Relaxed crystal structures

CaLu2UN4 (I4/mmm), relaxed in r2SCAN:
{"group": "I4/mmm", "cell": {"a": 4.807, "c": 9.607}, "sites": [["Ca", "2a", 0, 0, 0], ["Lu", "4d", 0, 0.5, 0.25], ["U", "2b", 0, 0, 0.5], ["N", "4c", 0, 0.5, 0], ["N", "4e", 0, 0, 0.2701]]}

CaU2N4 (P4/mmm), relaxed in r2SCAN:
{"group": "P4/mmm", "cell": {"a": 3.462, "c": 8.821}, "sites": [["Ca", "1c", 0.5, 0.5, 0], ["U", "2g", 0, 0, 0.2744], ["N", "1a", 0, 0, 0], ["N", "1b", 0, 0, 0.5], ["N", "2h", 0.5, 0.5, 0.2617]]}

U3N5 (R-3m), relaxed in r2SCAN:
{"group": "R-3m", "cell": {"a": 3.717, "c": 26.281}, "sites": [["U", "3a", 0, 0, 0], ["U", "6c", 0, 0, 0.2186], ["N", "3b", 0, 0, 0.5], ["N", "6c", 0, 0, 0.092], ["N", "6c", 0, 0, 0.3036]]}

CaU3N6 (P-3m1), relaxed in r2SCAN:
{"group": "P-3m1", "cell": {"a": 3.647, "c": 11.763}, "sites": [["Ca", "1a", 0, 0, 0], ["U", "1b", 0, 0, 0.5], ["U", "2d", "1/3", "2/3", 0.238], ["N", "2d", "1/3", "2/3", 0.8673], ["N", "2c", 0, 0, 0.2947], ["N", "2d", "1/3", "2/3", 0.4323]]}

CaU2N4 (R-3m), relaxed in r2SCAN:
{"group": "R-3m", "cell": {"a": 3.544, "c": 31.473}, "sites": [["Ca", "3a", 0, 0, 0], ["U", "6c", 0, 0, 0.4237], ["N", "6c", 0, 0, 0.2831], ["N", "6c", 0, 0, 0.1145]]}

Ca3N2 (F-43m), relaxed in r2SCAN:
{"group": "F-43m", "cell": {"a": 11.488}, "sites": [["N", "4a", 0, 0, 0], ["N", "4b", 0.5, 0.5, 0.5], ["N", "24g", 0.0095, 0.25, 0.25], ["Ca", "16e", 0.1082, 0.1082, 0.1082], ["Ca", "16e", 0.3725, 0.3725, 0.3725], ["Ca", "16e", 0.6442, 0.6442, 0.6442]]}
